Relaxed structures: I4/mmm Sr4As2O(110) on P63/mmc Mg3BN3(10-10)

2 cells of Sr4As2O(110) on 2 of Mg3BN3(10-10), with [1-10] along [1-210]; the film is strained by +2.9% and −1.9% in the plane and −0.4% along its normal. The learned potential PET-MAD placed the film on the substrate, for up to three pairs of terminations. DFT then relaxed up to 6 Å on each side of the interface, with the rest of the substrate held and the rest of the film rigid, and the same atoms of each slab alone.

The interface (28 As, 24 B, 72 Mg, 72 N, 14 O and 56 Sr atoms), relaxed in r2SCAN+rVV10:
266
Lattice="7.0422 0 0 0 15.99 0 0 0 56" pbc="T T F"
Mg 3.517 2.034 7.242
Mg 7.038 2.034 7.242
N 3.517 3.999 7.244
N 7.038 3.999 7.244
Mg 3.52 5.965 7.251
Mg 7.041 5.965 7.251
N 1.758 1.241 8.034
N 5.279 1.241 8.034
N 1.761 6.767 8.034
N 5.282 6.767 8.034
B 1.76 8.129 8.101
B 5.281 8.129 8.101
B 1.76 15.868 8.105
B 5.281 15.868 8.105
Mg 1.758 3.993 8.172
Mg 5.279 3.993 8.172
N 1.76 9.441 8.25
N 5.281 9.441 8.25
Mg 1.76 11.977 8.315
Mg 5.281 11.977 8.315
N 1.761 14.557 8.252
N 5.282 14.557 8.252
Mg 0 9.927 9.185
Mg 3.521 9.927 9.185
N -0.001 11.991 9.162
N 3.52 11.991 9.162
Mg 0 14.053 9.175
Mg 3.522 14.053 9.175
Mg 1.759 1.943 10.144
Mg 5.28 1.943 10.144
Mg 1.761 6.052 10.143
Mg 5.282 6.052 10.143
N 1.76 3.998 10.194
N 5.281 3.998 10.194
N 0.001 1.329 11.176
N 3.522 1.329 11.176
Mg 0 3.997 11.201
Mg 3.521 3.997 11.201
N 0.001 6.664 11.176
N 3.522 6.664 11.176
B 3.52 8.004 11.206
B 7.041 8.004 11.206
N 0.001 9.34 11.236
N 3.522 9.34 11.236
Mg 0.001 11.994 11.217
Mg 3.522 11.994 11.217
N 0 14.641 11.232
N 3.521 14.641 11.232
B 3.52 15.978 11.203
B 7.041 15.978 11.203
Mg 1.761 9.959 12.215
Mg 5.282 9.959 12.215
N 1.761 11.992 12.215
N 5.282 11.992 12.215
Mg 1.761 14.026 12.215
Mg 5.282 14.026 12.215
Mg 0 1.964 13.231
Mg 3.521 1.964 13.231
N 0 3.997 13.231
N 3.521 3.997 13.231
Mg 0 6.031 13.231
Mg 3.521 6.031 13.231
B 1.761 0 14.248
B 5.282 0 14.248
N 1.761 1.339 14.248
N 5.282 1.339 14.248
Mg 1.761 3.997 14.248
Mg 5.282 3.997 14.248
N 1.761 6.655 14.248
N 5.282 6.655 14.248
B 1.761 7.995 14.248
B 5.282 7.995 14.248
N 1.761 9.334 14.248
N 5.282 9.334 14.248
Mg 1.761 11.992 14.248
Mg 5.282 11.992 14.248
N 1.761 14.65 14.248
N 5.282 14.65 14.248
Mg 0 9.959 15.264
Mg 3.521 9.959 15.264
N 0 11.992 15.264
N 3.521 11.992 15.264
Mg 0 14.026 15.264
Mg 3.521 14.026 15.264
Mg 1.761 1.964 16.28
Mg 5.282 1.964 16.28
N 1.761 3.997 16.28
N 5.282 3.997 16.28
Mg 1.761 6.031 16.28
Mg 5.282 6.031 16.28
B 0 0 17.297
B 3.521 0 17.297
N 0 1.339 17.297
N 3.521 1.339 17.297
Mg 0 3.997 17.297
Mg 3.521 3.997 17.297
N 0 6.655 17.297
N 3.521 6.655 17.297
B 0 7.995 17.297
B 3.521 7.995 17.297
N 0 9.334 17.297
N 3.521 9.334 17.297
Mg 0 11.992 17.297
Mg 3.521 11.992 17.297
N 0 14.65 17.297
N 3.521 14.65 17.297
Mg 1.761 9.959 18.313
Mg 5.282 9.959 18.313
N 1.761 11.992 18.313
N 5.282 11.992 18.313
Mg 1.761 14.026 18.313
Mg 5.282 14.026 18.313
Mg 3.558 1.961 19.332
Mg 6.981 1.964 19.307
Mg 0.037 6.034 19.332
Mg 3.46 6.031 19.307
N 3.509 3.997 19.359
N 7.03 3.999 19.36
B 1.754 0.11 20.339
N 5.28 1.251 20.269
N 1.731 1.451 20.34
N 5.252 6.545 20.34
N 1.759 6.745 20.269
B 5.275 7.886 20.339
B 1.764 8.08 20.324
N 5.292 9.227 20.332
N 1.77 14.759 20.331
B 5.285 15.905 20.323
Mg 1.748 3.812 20.387
Mg 5.269 4.184 20.387
N 1.775 9.419 20.358
Mg 1.783 11.876 20.359
Mg 5.304 12.109 20.359
N 5.296 14.566 20.358
Mg 3.585 9.928 21.356
Mg 6.998 9.978 21.386
N 0.028 12.02 21.383
N 3.549 11.966 21.383
Mg 3.477 14.008 21.385
Mg 0.064 14.058 21.356
Mg 5.376 1.966 22.241
Mg 1.855 6.031 22.241
Mg 1.606 1.916 22.461
N 1.738 3.98 22.496
N 5.258 4.016 22.497
Mg 5.126 6.081 22.462
B 3.52 0.169 23.215
N 6.94 1.105 23.229
N 3.549 1.495 23.198
N 0.028 6.503 23.197
N 3.419 6.892 23.229
B 7.041 7.828 23.215
N 0.036 9.164 23.284
N 3.558 14.823 23.283
Mg 3.502 3.6 23.424
Mg 7.024 4.397 23.421
B 3.526 8.203 23.399
Mg 3.606 11.709 23.421
Mg 0.085 12.279 23.421
B 0.005 15.784 23.399
N 3.548 9.534 23.593
N 0.027 14.453 23.593
Mg 1.532 10.115 24.382
Mg 5.053 13.873 24.382
N 5.379 11.916 24.512
N 1.858 12.072 24.512
Mg 5.619 9.928 24.593
Mg 2.098 14.06 24.592
Sr 5.294 0.851 25.457
Sr 1.773 7.148 25.457
Sr 3.28 11.295 26.695
Sr 6.801 12.695 26.695
As 0.388 9.764 26.774
As 3.91 14.225 26.774
O 0.035 0.483 26.942
O 3.556 7.517 26.942
As 3.643 2.363 27.295
As 0.121 5.638 27.296
Sr 0.625 2.769 27.403
Sr 4.146 5.231 27.404
Sr 5.459 8.123 28.361
Sr 1.938 15.868 28.361
Sr 5.529 0.097 28.71
Sr 2.008 7.904 28.71
As 3.689 10.22 30.213
As 0.169 13.771 30.212
O 0.135 8.095 30.315
O 3.656 15.896 30.315
Sr 0.194 10.694 30.406
Sr 3.716 13.296 30.405
As 0.217 2.168 30.496
Sr 3.557 2.749 30.463
Sr 0.037 5.251 30.463
As 3.739 5.832 30.496
Sr 1.915 0.003 32.023
Sr 5.436 0.003 32.023
Sr 1.915 7.998 32.023
Sr 5.436 7.998 32.023
O 0.154 0.003 33.727
As 3.673 2.179 33.728
Sr 0.152 2.767 33.727
Sr 3.678 5.234 33.727
As 0.158 5.822 33.727
O 3.676 7.997 33.727
As 0.151 10.174 33.728
Sr 3.673 10.762 33.727
Sr 0.157 13.229 33.727
As 3.679 13.817 33.727
Sr 1.915 0.003 35.431
Sr 5.436 0.003 35.431
Sr 1.915 7.998 35.431
Sr 5.436 7.998 35.431
O 3.676 0.003 37.135
As 0.151 2.179 37.136
Sr 3.673 2.767 37.136
Sr 0.157 5.234 37.135
As 3.679 5.822 37.135
O 0.154 7.997 37.135
As 3.673 10.174 37.136
Sr 0.152 10.762 37.136
Sr 3.678 13.229 37.135
As 0.158 13.817 37.135
Sr 1.915 0.003 38.84
Sr 5.436 0.003 38.84
Sr 1.915 7.998 38.84
Sr 5.436 7.998 38.84
O 0.154 0.003 40.544
As 3.673 2.179 40.545
Sr 0.152 2.767 40.544
Sr 3.678 5.234 40.544
As 0.158 5.822 40.544
O 3.676 7.997 40.544
As 0.151 10.174 40.545
Sr 3.673 10.762 40.544
Sr 0.157 13.229 40.544
As 3.679 13.817 40.544
Sr 1.915 0.003 42.249
Sr 5.436 0.003 42.249
Sr 1.915 7.998 42.249
Sr 5.436 7.998 42.249
As 0.235 2.171 43.907
Sr 3.608 2.743 43.899
Sr 0.089 5.258 43.899
As 3.758 5.827 43.905
O 0.135 7.992 43.943
As 3.756 10.166 43.907
Sr 0.086 10.738 43.899
Sr 3.61 13.253 43.899
As 0.237 13.822 43.905
O 3.656 15.987 43.943
Sr 5.551 0.002 45.467
Sr 2.03 7.997 45.467
Sr 2.059 0.002 45.915
Sr 5.58 7.997 45.915
Sr 0.21 2.693 47.115
Sr 3.74 5.309 47.115
As 0.317 5.733 47.149
Sr 3.731 10.688 47.115
Sr 0.219 13.304 47.115
As 3.838 13.728 47.149
As 3.84 2.26 47.154
As 0.319 10.255 47.154
O 3.479 7.983 47.395
O 7 15.979 47.395
Sr 1.522 7.992 48.757
Sr 5.043 15.987 48.757

The strained slab of I4/mmm Sr4As2O(110) alone (28 As, 14 O and 56 Sr atoms), relaxed in r2SCAN+rVV10:
98
Lattice="7.0422 0 0 0 15.99 0 0 0 38.4" pbc="T T F"
Sr 5.057 0.003 7.564
Sr 1.536 7.998 7.564
O 6.997 0.001 8.92
O 3.475 7.997 8.92
As 3.869 2.261 9.168
Sr 0.17 2.711 9.247
Sr 3.693 5.295 9.247
As 0.347 5.743 9.169
As 0.348 10.257 9.168
Sr 3.691 10.705 9.246
Sr 0.173 13.29 9.247
As 3.867 13.738 9.169
Sr 2.055 0.005 10.394
Sr 5.576 8 10.394
Sr 5.548 0.004 10.856
Sr 2.027 8 10.857
O 3.655 0.005 12.378
As 0.238 2.174 12.42
Sr 3.597 2.737 12.432
Sr 0.077 5.27 12.434
As 3.761 5.833 12.421
O 0.134 8 12.378
As 3.76 10.169 12.42
Sr 0.076 10.732 12.432
Sr 3.598 13.265 12.434
As 0.24 13.828 12.421
Sr 1.918 0.006 14.086
Sr 5.439 0.006 14.086
Sr 1.918 8.001 14.086
Sr 5.439 8.001 14.086
O 0.157 0.006 15.79
As 3.675 2.182 15.791
Sr 0.155 2.771 15.791
Sr 3.681 5.237 15.79
As 0.161 5.825 15.79
O 3.678 8.001 15.79
As 0.154 10.177 15.791
Sr 3.676 10.766 15.791
Sr 0.16 13.232 15.79
As 3.682 13.82 15.79
Sr 1.918 0.006 17.495
Sr 5.439 0.006 17.495
Sr 1.918 8.001 17.495
Sr 5.439 8.001 17.495
O 3.678 0.006 19.199
As 0.154 2.182 19.2
Sr 3.676 2.771 19.199
Sr 0.16 5.237 19.199
As 3.682 5.825 19.199
O 0.157 8.001 19.199
As 3.675 10.177 19.2
Sr 0.155 10.766 19.199
Sr 3.681 13.232 19.199
As 0.161 13.82 19.199
Sr 1.918 0.006 20.904
Sr 5.439 0.006 20.904
Sr 1.918 8.001 20.904
Sr 5.439 8.001 20.904
O 0.157 0.006 22.608
As 3.675 2.182 22.609
Sr 0.155 2.771 22.608
Sr 3.681 5.237 22.608
As 0.161 5.825 22.608
O 3.678 8.001 22.608
As 0.154 10.177 22.609
Sr 3.676 10.766 22.608
Sr 0.16 13.232 22.608
As 3.682 13.82 22.608
Sr 1.918 0.006 24.312
Sr 5.439 0.006 24.312
Sr 1.918 8.001 24.312
Sr 5.439 8.001 24.312
O 3.659 0.001 26.007
As 0.237 2.174 25.97
Sr 3.61 2.747 25.963
Sr 0.092 5.262 25.963
As 3.761 5.831 25.968
O 0.138 7.996 26.007
As 3.758 10.169 25.97
Sr 0.089 10.742 25.963
Sr 3.613 13.257 25.963
As 0.24 13.826 25.968
Sr 5.554 0.005 27.531
Sr 2.033 8 27.531
Sr 2.062 0.005 27.979
Sr 5.583 8.001 27.979
As 3.843 2.263 29.218
Sr 0.212 2.697 29.179
Sr 3.743 5.313 29.179
As 0.32 5.737 29.212
As 0.322 10.258 29.218
Sr 3.733 10.692 29.179
Sr 0.222 13.308 29.179
As 3.841 13.732 29.212
O 3.482 7.987 29.458
O 7.003 15.982 29.458
Sr 5.046 0 30.82
Sr 1.525 7.995 30.82
